Relaxed point defects in AlNbO4 (C2/m)

Each is one defect in a periodic cell, named by the atoms that it adds and removes. Nearby atoms may have rearranged, and its site needn't be the most stable one. Unless it was free, the lattice is the bulk crystal's, which may come from another functional.

Ni in place of one Al atom (Al15Nb16NiO64, charge -1, atomic moments summing to 2 μB), loosely relaxed in r2SCAN:
96
Lattice="1.9789 7.5327 -6.1728 1.9789 -7.5327 -6.1728 -10.1562 0 -6.1743" pbc="T T T"
Ni -4.387 -0.001 -16.53
O -6.289 -0.001 -16.253
O -4.262 -0.001 -14.459
Al -3.925 -1.872 -14.371
Al -3.925 1.87 -14.371
O -5.843 -1.891 -14.202
O 0.219 -0.001 -14.197
O -5.844 1.89 -14.203
Nb -6.377 -3.77 -13.965
Nb -6.378 0 -13.986
Nb -6.378 3.769 -13.965
O -3.748 -1.896 -12.541
O 2.308 0 -12.549
O -3.748 1.896 -12.541
O -6.521 -3.752 -12.159
O -0.46 -1.879 -12.158
O -6.517 -0.001 -12.174
O -0.46 1.876 -12.158
O -6.521 3.75 -12.159
Nb -3.917 -5.65 -10.726
Nb -3.886 -1.877 -10.741
Nb 2.147 -0.001 -10.736
Nb -3.887 1.875 -10.74
Nb -3.917 5.647 -10.726
O -4.416 -3.733 -10.507
O 1.615 -1.896 -10.509
O -4.446 -0.001 -10.515
O 1.615 1.895 -10.509
O -4.416 3.731 -10.507
Al -6.362 -0.001 -10.354
Al -6.348 -3.739 -10.335
Al -0.295 -1.885 -10.337
Al -0.295 1.884 -10.337
Al -6.348 3.737 -10.335
O -5.972 -5.565 -10.116
O -2.125 -5.603 -10.087
O -8.179 -3.757 -10.11
O 0.039 -3.766 -10.134
O -6.022 -1.875 -10.139
O -2.11 -1.873 -10.095
O -8.189 -0.001 -10.149
O 0.029 -0.001 -10.13
O -6.022 1.873 -10.14
O -2.11 1.872 -10.095
O -8.179 3.755 -10.11
O 0.039 3.765 -10.134
O -5.972 5.563 -10.116
O -2.125 5.602 -10.087
O -4.074 -5.641 -8.397
O -0.171 -5.648 -8.388
O -6.24 -3.751 -8.369
O 1.992 -3.774 -8.424
O -4.08 -1.869 -8.415
O -0.173 -1.885 -8.382
O -6.241 -0.001 -8.397
O 1.972 -0.001 -8.402
O -4.08 1.867 -8.415
O -0.173 1.884 -8.382
O -6.24 3.749 -8.37
O 1.992 3.772 -8.424
O -4.074 5.639 -8.397
O -0.171 5.647 -8.388
Al 0.172 -3.767 -8.182
Al -5.904 -1.876 -8.18
Al 0.163 -0.001 -8.185
Al -5.904 1.874 -8.18
Al 0.172 3.766 -8.182
O -1.747 -3.762 -7.994
O -7.824 -1.891 -8.036
O -1.756 0 -8.007
O -7.824 1.889 -8.035
O -1.747 3.761 -7.994
Nb -2.297 -5.649 -7.796
Nb -2.301 -1.883 -7.792
Nb -8.375 0 -7.83
Nb -2.302 1.882 -7.792
Nb -2.298 5.649 -7.796
O 0.344 -3.766 -6.361
O -5.749 -1.884 -6.362
O 0.307 0 -6.366
O -5.749 1.883 -6.362
O 0.344 3.766 -6.361
O -8.527 -0.002 -6.069
O -2.458 -1.882 -5.987
O -2.458 1.879 -5.987
Nb 0.195 -3.768 -4.553
Nb 0.175 -0.001 -4.56
Nb 0.195 3.765 -4.553
O -0.37 -1.886 -4.35
O -0.37 1.884 -4.35
O -6.28 -0.001 -4.302
Al -2.292 -1.89 -4.166
Al -2.292 1.888 -4.166
O -1.961 -0.001 -3.972
O -0.01 -0.001 -2.29
Al -1.817 -0.001 -2.017

Ni in place of one Al atom (Al15Nb16NiO64, charge -3), loosely relaxed in r2SCAN:
96
Lattice="1.9789 7.5327 -6.1728 1.9789 -7.5327 -6.1728 -10.1562 0 -6.1743" pbc="T T T"
Ni -3.624 -0.01 -16.937
O -6.259 -0.007 -16.242
Al -3.953 -1.845 -14.378
Al -3.954 1.839 -14.378
O -4.273 -0.004 -14.309
O -5.866 -1.916 -14.208
O 0.215 -0.005 -14.185
O -5.867 1.908 -14.209
Nb -6.377 -3.784 -13.959
Nb -6.341 -0.004 -14.027
Nb -6.378 3.777 -13.957
O 2.338 -0.005 -12.552
O -3.776 -1.95 -12.54
O -3.777 1.942 -12.54
O -6.527 -3.77 -12.151
O -0.44 -1.889 -12.185
O -6.54 -0.005 -12.203
O -0.44 1.878 -12.185
O -6.527 3.759 -12.15
Nb -4.002 -5.698 -10.746
Nb -3.891 -1.896 -10.743
Nb 2.21 -0.005 -10.72
Nb -3.891 1.885 -10.743
Nb -3.997 5.685 -10.747
O -4.428 -3.72 -10.484
O 1.63 -1.903 -10.516
O -4.456 -0.005 -10.546
O 1.631 1.893 -10.516
O -4.428 3.711 -10.482
Al -0.288 -1.877 -10.368
Al -6.373 -0.005 -10.386
Al -0.287 1.867 -10.368
Al -6.347 -3.743 -10.32
Al -6.347 3.733 -10.319
O -8.21 -0.005 -10.179
O -6.001 -5.552 -10.08
O 0.043 -3.761 -10.142
O -8.188 -3.733 -10.111
O -6.04 -1.871 -10.146
O -2.102 -1.87 -10.105
O 0.03 -0.004 -10.142
O -6.039 1.862 -10.148
O -2.103 1.862 -10.104
O -8.188 3.728 -10.113
O 0.043 3.75 -10.142
O -6 5.546 -10.085
O -2.134 -5.533 -10.04
O -2.132 5.522 -10.039
O -0.16 -5.647 -8.392
O 1.989 -3.788 -8.43
O -6.267 -3.731 -8.362
O -4.08 -1.855 -8.425
O -0.165 -1.886 -8.394
O -6.253 -0.004 -8.417
O 1.973 -0.005 -8.42
O -4.081 1.845 -8.423
O -0.165 1.877 -8.394
O -6.265 3.724 -8.364
O 1.989 3.78 -8.43
O -0.16 5.638 -8.393
O -4.109 -5.556 -8.342
O -4.11 5.547 -8.343
Al 0.17 -3.771 -8.188
Al -5.911 -1.864 -8.182
Al 0.175 -0.005 -8.208
Al -5.912 1.857 -8.183
Al 0.17 3.762 -8.189
O -1.73 -3.748 -7.968
O -7.838 -1.884 -8.029
O -1.748 -0.004 -8.02
O -7.838 1.878 -8.041
O -1.731 3.738 -7.969
Nb -2.32 -5.645 -7.848
Nb -2.301 -1.884 -7.801
Nb -8.41 -0.002 -7.847
Nb -2.302 1.876 -7.801
Nb -2.321 5.637 -7.848
O 0.361 -3.76 -6.365
O -5.729 -1.876 -6.382
O 0.289 -0.005 -6.383
O -5.737 1.865 -6.381
O 0.359 3.752 -6.365
O -8.625 0.01 -6.091
O -2.478 -1.87 -5.995
O -2.478 1.86 -5.994
Nb 0.187 -3.768 -4.556
Nb 0.144 -0.005 -4.574
Nb 0.187 3.758 -4.556
O -0.398 -1.89 -4.372
O -0.397 1.88 -4.371
Al -2.339 -1.898 -4.165
Al -2.34 1.888 -4.165
O -1.99 -0.004 -3.981
O -5.857 -0.006 -3.873
O -0.038 -0.006 -2.332
Al -1.834 -0.005 -2.008

Fe in place of one Al atom (Al15FeNb16O64, charge -1, atomic moments summing to 3.9 μB), relaxed in r2SCAN:
96
Lattice="1.9789 7.5327 -6.1728 1.9789 -7.5327 -6.1728 -10.1562 0 -6.1743" pbc="T T T"
Fe -4.413 0 -16.592
O -6.307 0 -16.255
Al -3.922 -1.875 -14.355
O -4.265 -0.001 -14.447
Al -3.922 1.874 -14.354
O -5.843 -1.892 -14.198
O 0.217 -0.001 -14.199
O -5.842 1.891 -14.198
Nb -6.376 -3.771 -13.961
Nb -6.382 0 -13.986
Nb -6.375 3.771 -13.961
O 2.312 0 -12.558
O -3.747 -1.901 -12.534
O -3.747 1.902 -12.534
O -6.511 -3.767 -12.153
O -0.457 -1.88 -12.157
O -6.521 -0.001 -12.176
O -0.456 1.877 -12.157
O -6.511 3.765 -12.153
Nb -3.916 -5.648 -10.721
Nb -3.884 -1.877 -10.733
Nb 2.12 -0.001 -10.749
Nb -3.883 1.875 -10.732
Nb -3.916 5.645 -10.721
O -4.411 -3.729 -10.495
O 1.612 -1.902 -10.506
O -4.448 -0.001 -10.519
O 1.612 1.9 -10.505
O -4.411 3.727 -10.495
Al -6.359 -0.001 -10.361
Al -6.343 -3.734 -10.327
Al -0.296 -1.894 -10.336
Al -0.296 1.892 -10.336
Al -6.343 3.733 -10.327
O -8.193 0 -10.165
O -5.96 -5.557 -10.095
O -2.123 -5.592 -10.081
O -8.174 -3.762 -10.108
O 0.04 -3.769 -10.132
O -6.022 -1.874 -10.139
O -2.107 -1.874 -10.091
O 0.027 -0.001 -10.134
O -6.022 1.873 -10.139
O -2.107 1.872 -10.091
O -8.174 3.76 -10.108
O 0.04 3.768 -10.132
O -5.96 5.556 -10.096
O -2.123 5.591 -10.081
O -0.168 -5.65 -8.39
O -4.073 -5.638 -8.387
O 1.995 -3.777 -8.423
O -6.239 -3.747 -8.361
O -4.08 -1.863 -8.411
O -0.17 -1.885 -8.383
O -6.245 -0.001 -8.41
O 1.971 -0.001 -8.406
O -4.08 1.862 -8.411
O -0.17 1.884 -8.383
O -6.239 3.746 -8.361
O 1.995 3.775 -8.423
O -4.073 5.636 -8.387
O -0.168 5.649 -8.39
Al 0.175 -3.769 -8.18
Al -5.903 -1.875 -8.177
Al 0.164 -0.001 -8.191
Al -5.903 1.873 -8.177
Al 0.175 3.767 -8.18
O -1.743 -3.761 -7.99
O -7.824 -1.891 -8.047
O -1.754 -0.001 -8.01
O -7.825 1.889 -8.045
O -1.743 3.76 -7.99
Nb -8.38 -0.001 -7.89
Nb -2.296 -5.647 -7.795
Nb -2.299 -1.883 -7.79
Nb -2.298 1.883 -7.79
Nb -2.296 5.647 -7.795
O 0.349 -3.768 -6.36
O -5.76 -1.87 -6.36
O 0.303 0 -6.377
O -5.759 1.87 -6.36
O 0.349 3.767 -6.36
O -8.575 -0.003 -6.116
O -2.46 -1.882 -5.986
O -2.46 1.879 -5.986
Nb 0.198 -3.768 -4.551
Nb 0.162 -0.001 -4.576
Nb 0.198 3.765 -4.552
O -0.37 -1.886 -4.355
O -0.371 1.884 -4.355
O -6.248 -0.001 -4.262
Al -2.294 -1.893 -4.166
Al -2.294 1.891 -4.166
O -1.967 -0.001 -3.98
O -0.017 -0.001 -2.316
Al -1.822 -0.001 -2.024

Fe in place of one Al atom (Al15FeNb16O64, charge +3), loosely relaxed in r2SCAN:
96
Lattice="1.9789 7.5327 -6.1728 1.9789 -7.5327 -6.1728 -10.1562 0 -6.1743" pbc="T T T"
Fe -4.387 -0.002 -16.545
O -6.16 -0.001 -16.26
O -4.234 0 -14.596
Al -3.906 -1.911 -14.316
Al -3.908 1.908 -14.319
O -5.826 -1.868 -14.172
O 0.229 -0.001 -14.182
O -5.827 1.867 -14.174
Nb -6.405 -3.751 -13.969
Nb -6.404 3.75 -13.969
Nb -6.413 0 -13.937
O -3.746 -1.882 -12.522
O 2.32 -0.001 -12.541
O -3.748 1.881 -12.523
O -6.561 -3.764 -12.16
O -0.469 -1.89 -12.163
O -0.468 1.887 -12.163
O -6.56 3.762 -12.159
O -6.57 -0.001 -12.14
Nb 2.136 -0.001 -10.751
Nb -3.858 -5.622 -10.724
Nb -3.891 -1.88 -10.712
Nb -3.891 1.877 -10.713
Nb -3.855 5.621 -10.724
O -4.498 -3.789 -10.529
O 1.633 -1.876 -10.526
O -4.44 -0.001 -10.523
O 1.634 1.874 -10.526
O -4.497 3.788 -10.529
Al -6.402 -3.666 -10.357
Al -6.402 3.667 -10.356
Al -0.299 -1.894 -10.343
Al -6.365 -0.001 -10.328
Al -0.299 1.892 -10.343
O 0.06 -0.001 -10.166
O -6.039 -5.737 -10.109
O -2.1 -5.657 -10.118
O -8.19 -3.757 -10.08
O 0.057 -3.768 -10.146
O -6.039 -1.86 -10.126
O -2.118 -1.895 -10.111
O -6.038 1.859 -10.126
O -2.118 1.893 -10.112
O -8.19 3.758 -10.079
O 0.058 3.766 -10.146
O -6.04 5.736 -10.106
O -2.099 5.655 -10.118
O -8.194 0 -10.03
O -4.085 -5.675 -8.458
O -4.085 5.673 -8.459
O -0.178 -5.651 -8.391
O -6.241 -3.774 -8.413
O 1.987 -3.752 -8.425
O -4.075 -1.892 -8.437
O -0.173 -1.88 -8.399
O -6.236 0 -8.383
O 2.001 -0.002 -8.44
O -4.075 1.89 -8.437
O -0.173 1.878 -8.398
O 1.987 3.75 -8.424
O -6.241 3.773 -8.414
O -0.178 5.65 -8.391
Al 0.164 -3.761 -8.19
Al -5.88 -1.875 -8.171
Al 0.165 -0.001 -8.19
Al -5.88 1.874 -8.172
Al 0.163 3.759 -8.19
O -1.754 -3.771 -8.021
O -1.744 -0.001 -8.016
O -1.754 3.769 -8.021
O -7.819 -1.872 -7.936
Nb -8.363 -0.001 -7.878
O -7.819 1.872 -7.934
Nb -2.293 -5.646 -7.785
Nb -2.292 -1.882 -7.788
Nb -2.292 1.881 -7.788
Nb -2.292 5.646 -7.785
O 0.339 -3.767 -6.371
O -5.714 -1.865 -6.356
O 0.376 -0.001 -6.37
O -5.714 1.867 -6.356
O 0.338 3.768 -6.37
O -2.431 -1.883 -5.989
O -2.432 1.88 -5.989
O -8.56 -0.001 -5.918
Nb 0.184 -3.766 -4.574
Nb 0.18 -0.001 -4.583
Nb 0.183 3.763 -4.574
O -6.469 -0.001 -4.377
O -0.34 -1.881 -4.338
O -0.34 1.88 -4.338
Al -2.255 -1.888 -4.174
Al -2.256 1.886 -4.175
O -1.909 -0.001 -3.972
O 0.011 -0.001 -2.214
Al -1.825 -0.001 -2.024

Fe in place of one Al atom (Al31FeNb32O128, charge +1, atomic moments summing to 3.9 μB), loosely relaxed in r2SCAN:
192
Lattice="12.1351 7.5327 0.0015 -12.1351 7.5327 -0.0015 8.1773 0 12.3471" pbc="T T T"
O 1.638 3.771 0.182
O -4.413 5.65 0.185
O 7.705 5.65 0.185
O -10.511 7.534 0.225
O 1.64 7.533 0.185
O -4.413 9.417 0.185
O 7.705 9.417 0.184
O 1.638 11.296 0.182
Nb -1.789 3.766 1.61
Nb -7.82 5.635 1.607
Nb 4.278 5.654 1.61
Nb -1.782 7.533 1.61
Nb 10.288 7.533 1.595
Nb -7.82 9.43 1.607
Nb 4.278 9.411 1.61
Nb -1.789 11.299 1.61
O 3.728 3.77 1.825
O -2.323 5.648 1.833
O 9.786 5.648 1.83
O -8.315 7.533 1.82
O 3.731 7.533 1.831
O -2.323 9.418 1.833
O 9.786 9.417 1.83
O 3.728 11.295 1.825
Al 1.805 3.807 1.996
Al -4.238 5.65 2.005
Al 7.868 5.638 2.006
Fe -10.343 7.533 1.995
Al 1.808 7.533 2.005
Al -4.238 9.416 2.005
Al 7.868 9.428 2.006
Al 1.805 11.258 1.996
O 2.177 1.91 2.219
O -3.911 3.769 2.21
O -0.008 3.758 2.244
O -6.055 5.632 2.24
O 6.053 5.643 2.241
O 2.146 5.658 2.208
O -3.906 7.533 2.209
O -0.009 7.533 2.248
O 8.207 7.533 2.202
O -6.055 9.433 2.239
O 2.146 9.408 2.208
O 6.053 9.422 2.241
O -3.911 11.297 2.21
O -0.008 11.307 2.244
O 2.176 13.155 2.219
O 12.068 7.533 2.275
O 4.11 1.891 3.917
O -1.968 3.749 3.925
O 4.093 5.647 3.921
O -1.967 7.533 3.925
O 10.139 7.533 3.945
O 14.112 7.533 3.889
O 4.093 9.418 3.921
O -1.968 11.316 3.925
O 4.109 13.174 3.917
O 1.939 3.775 3.954
O -4.123 5.649 3.961
O 7.994 5.652 3.956
O 1.932 7.533 3.962
O -4.123 9.416 3.961
O 7.994 9.414 3.956
O 1.939 11.291 3.954
Al 2.297 1.929 4.163
Al 8.344 3.77 4.163
Al 2.274 5.659 4.166
Al -3.785 7.533 4.158
Al 8.317 7.533 4.167
Al 2.274 9.406 4.166
Al 8.344 11.295 4.163
Al 2.297 13.136 4.163
O 0.377 1.865 4.331
O 6.426 3.766 4.339
O 0.35 5.645 4.342
O -5.703 7.533 4.33
O 6.408 7.533 4.333
O 0.35 9.421 4.342
O 6.426 11.299 4.339
O 0.377 13.2 4.331
Nb 5.89 1.884 4.556
Nb -0.192 3.76 4.551
Nb 5.87 5.647 4.556
Nb -0.194 7.533 4.559
Nb 11.904 7.533 4.559
Nb 5.87 9.418 4.556
Nb -0.192 11.306 4.551
Nb 5.89 13.182 4.556
O 2.446 1.845 5.973
O 8.515 3.764 5.982
O 2.444 5.65 5.983
O -3.61 7.532 5.983
O 8.497 7.532 5.984
O 2.444 9.414 5.983
O 8.515 11.299 5.982
O 2.446 13.219 5.973
O 5.735 1.88 6.359
O -0.34 3.753 6.354
O 5.728 5.648 6.36
O -0.359 7.534 6.364
O 11.783 7.534 6.361
O 5.728 9.419 6.36
O -0.34 11.314 6.354
O 5.735 13.187 6.359
Nb 2.296 1.88 7.785
Nb 8.366 3.768 7.786
Nb 2.301 5.649 7.788
Nb -3.777 7.533 7.779
Nb 8.362 7.533 7.789
Nb 2.301 9.416 7.788
Nb 8.366 11.298 7.786
Nb 2.296 13.186 7.785
O 7.821 1.879 8.005
O 1.751 3.762 7.989
O 7.821 5.647 8.005
O 1.751 7.533 7.999
O 13.878 7.533 8.006
O 7.821 9.418 8.005
O 1.751 11.303 7.989
O 7.821 13.186 8.005
Al 5.898 1.887 8.179
Al -0.169 3.765 8.177
Al 5.9 5.649 8.18
Al -0.164 7.533 8.178
Al 11.96 7.533 8.187
Al 5.9 9.416 8.18
Al -0.169 11.3 8.177
Al 5.898 13.179 8.179
O 4.075 1.88 8.41
O 6.241 3.764 8.381
O 10.145 3.754 8.422
O 0.17 5.649 8.384
O 4.079 5.648 8.414
O 12.304 5.65 8.383
O -5.888 7.533 8.377
O 6.239 7.533 8.382
O 10.141 7.533 8.419
O 0.17 9.416 8.384
O 4.079 9.417 8.414
O 12.304 9.415 8.383
O 6.241 11.301 8.381
O 10.145 11.311 8.422
O 4.075 13.186 8.41
O -1.993 7.533 8.46
O 6.021 1.88 10.127
O 8.186 3.763 10.098
O 12.09 3.764 10.131
O 2.123 5.646 10.093
O 6.024 5.648 10.131
O 14.251 5.649 10.091
O -3.947 7.533 10.112
O -0.04 7.533 10.131
O 8.184 7.533 10.098
O 12.088 7.533 10.134
O 2.123 9.419 10.093
O 6.024 9.418 10.131
O 14.251 9.417 10.091
O 8.186 11.302 10.098
O 12.089 11.301 10.131
O 6.021 13.185 10.127
Al 6.362 3.765 10.332
Al 0.306 5.644 10.332
Al 12.431 5.651 10.333
Al 6.363 7.533 10.333
Al 18.487 7.533 10.327
Al 0.306 9.421 10.332
Al 12.431 9.415 10.333
Al 6.362 11.301 10.332
O 4.445 3.764 10.507
O 10.509 5.649 10.51
O -1.62 5.659 10.539
O 4.445 7.533 10.509
O 16.574 7.533 10.507
O -1.62 9.406 10.539
O 10.509 9.416 10.51
O 4.445 11.302 10.508
Nb 9.964 3.774 10.724
Nb 3.902 5.649 10.727
Nb 16.027 5.648 10.726
Nb -2.164 7.533 10.686
Nb 9.96 7.533 10.728
Nb 3.903 9.416 10.727
Nb 16.027 9.418 10.726
Nb 9.964 11.292 10.723
O 18.665 7.532 12.146
O 6.534 3.76 12.153
O 0.483 5.64 12.15
O 12.601 5.65 12.153
O 6.537 7.532 12.153
O 0.483 9.423 12.15
O 12.601 9.414 12.153
O 6.534 11.305 12.153

Fe in place of one Al atom (Al31FeNb32O128, atomic moments summing to 4.9 μB), loosely relaxed in r2SCAN:
192
Lattice="12.1351 7.5327 0.0015 -12.1351 7.5327 -0.0015 8.1773 0 12.3471" pbc="T T T"
O -10.567 7.535 0.094
O 1.651 3.766 0.19
O -4.422 5.649 0.188
O 7.708 5.654 0.19
O 1.644 7.534 0.19
O -4.422 9.417 0.188
O 7.708 9.413 0.19
O 1.651 11.301 0.19
Nb -1.787 3.767 1.615
Nb -7.84 5.635 1.61
Nb 4.286 5.657 1.613
Nb -1.788 7.533 1.613
Nb 10.288 7.533 1.602
Nb -7.84 9.431 1.61
Nb 4.285 9.408 1.613
Nb -1.787 11.299 1.615
O 3.744 3.788 1.833
O -2.333 5.649 1.829
O 9.785 5.643 1.832
O -8.302 7.533 1.813
O 3.729 7.533 1.837
O -2.333 9.417 1.829
O 9.784 9.423 1.832
O 3.743 11.278 1.833
Al 1.819 3.792 2.013
Al -4.251 5.647 2.008
Al 7.872 5.641 2.012
Fe -10.359 7.533 1.96
Al 1.811 7.533 2.011
Al -4.251 9.419 2.008
Al 7.872 9.425 2.012
Al 1.819 11.274 2.013
O 2.188 1.932 2.23
O -3.914 3.769 2.211
O -0.006 3.767 2.242
O -6.066 5.62 2.247
O 2.149 5.657 2.213
O 6.06 5.652 2.25
O -3.917 7.533 2.203
O -0.009 7.533 2.242
O 8.203 7.533 2.211
O -6.066 9.446 2.247
O 2.149 9.409 2.213
O 6.06 9.414 2.25
O -3.914 11.297 2.211
O -0.006 11.299 2.242
O 2.188 13.134 2.229
O 12.041 7.533 2.277
O 4.104 1.884 3.93
O -1.968 3.765 3.923
O 4.097 5.655 3.93
O -1.972 7.533 3.918
O 10.145 7.533 3.942
O 4.097 9.411 3.93
O -1.968 11.301 3.923
O 4.104 13.182 3.93
O 1.935 3.776 3.969
O -4.125 5.649 3.958
O 8.001 5.65 3.962
O 1.935 7.533 3.964
O -4.125 9.416 3.958
O 8.001 9.416 3.962
O 1.935 11.29 3.969
Al -3.793 7.533 4.148
O 14.067 7.533 4.05
Al 2.28 1.886 4.173
Al 8.346 3.767 4.163
Al 2.276 5.654 4.168
Al 8.335 7.533 4.171
Al 2.276 9.411 4.167
Al 8.346 11.299 4.163
Al 2.281 13.18 4.173
O 0.355 1.883 4.334
O 6.427 3.769 4.344
O 0.355 5.651 4.337
O -5.711 7.533 4.326
O 6.42 7.533 4.344
O 0.355 9.415 4.337
O 6.427 11.297 4.344
O 0.355 13.183 4.334
Nb -0.192 7.533 4.549
Nb 5.881 1.885 4.556
Nb -0.189 3.766 4.556
Nb 5.875 5.649 4.561
Nb 11.93 7.533 4.57
Nb 5.875 9.417 4.561
Nb -0.189 11.3 4.556
Nb 5.881 13.182 4.556
O 2.45 1.909 5.99
O 8.516 3.769 5.984
O 2.447 5.651 5.986
O -3.631 7.532 5.964
O 8.5 7.532 5.991
O 2.447 9.413 5.986
O 8.516 11.294 5.984
O 2.45 13.154 5.99
O 5.731 1.886 6.361
O -0.337 3.766 6.361
O 5.731 5.65 6.366
O -0.332 7.534 6.354
O 11.784 7.534 6.373
O 5.731 9.418 6.366
O -0.337 11.302 6.361
O 5.731 13.182 6.361
Nb 2.298 1.886 7.793
Nb 8.366 3.768 7.788
Nb 2.301 5.648 7.79
Nb -3.785 7.533 7.766
Nb 8.365 7.533 7.796
Nb 2.301 9.417 7.79
Nb 8.366 11.298 7.789
Nb 2.298 13.179 7.793
O 7.815 1.883 7.996
O 1.75 3.769 8.012
O 7.819 5.649 8.011
O 1.755 7.533 8.003
O 13.886 7.533 8.002
O 7.819 9.416 8.011
O 1.75 11.297 8.012
O 7.815 13.182 7.996
Al 5.895 1.887 8.179
Al -0.169 3.766 8.181
Al 5.9 5.65 8.185
Al -0.162 7.533 8.169
Al 11.966 7.533 8.188
Al 5.9 9.416 8.185
Al -0.169 11.3 8.181
Al 5.895 13.178 8.179
O 4.077 1.888 8.422
O 6.24 3.768 8.386
O 10.144 3.769 8.418
O 0.172 5.649 8.379
O 4.079 5.649 8.422
O 12.306 5.65 8.386
O -5.908 7.533 8.369
O -1.992 7.532 8.384
O 6.239 7.533 8.388
O 10.144 7.533 8.425
O 0.172 9.416 8.379
O 4.079 9.417 8.422
O 12.306 9.416 8.386
O 6.24 11.298 8.386
O 10.144 11.296 8.418
O 4.077 13.177 8.422
O -3.963 7.533 10.05
O 6.023 1.882 10.129
O 8.187 3.763 10.101
O 12.091 3.769 10.133
O 6.026 5.649 10.136
O 14.253 5.648 10.102
O 2.119 5.651 10.101
O -0.042 7.532 10.117
O 8.186 7.533 10.104
O 12.092 7.533 10.135
O 2.119 9.414 10.101
O 6.026 9.416 10.136
O 14.253 9.417 10.102
O 8.187 11.302 10.101
O 12.091 11.297 10.133
O 6.024 13.183 10.129
Al 6.365 3.765 10.336
Al 0.298 5.647 10.331
Al 12.432 5.65 10.336
Al 6.364 7.533 10.337
Al 18.493 7.533 10.326
Al 0.298 9.418 10.331
Al 12.432 9.415 10.336
Al 6.365 11.3 10.336
O 4.446 3.766 10.515
O -1.622 5.647 10.494
O 10.511 5.65 10.513
O 4.445 7.532 10.514
O 16.574 7.533 10.506
O -1.622 9.419 10.493
O 10.512 9.415 10.513
O 4.446 11.299 10.515
Nb -2.176 7.533 10.642
Nb 9.966 3.767 10.73
Nb 3.899 5.649 10.729
Nb 16.032 5.65 10.731
Nb 9.965 7.533 10.732
Nb 3.899 9.416 10.729
Nb 16.032 9.416 10.731
Nb 9.966 11.298 10.73
O 0.462 5.631 12.15
O 18.663 7.532 12.145
O 0.46 9.431 12.15
O 6.535 3.762 12.157
O 12.604 5.657 12.154
O 6.534 7.532 12.155
O 12.604 9.406 12.154
O 6.535 11.302 12.157
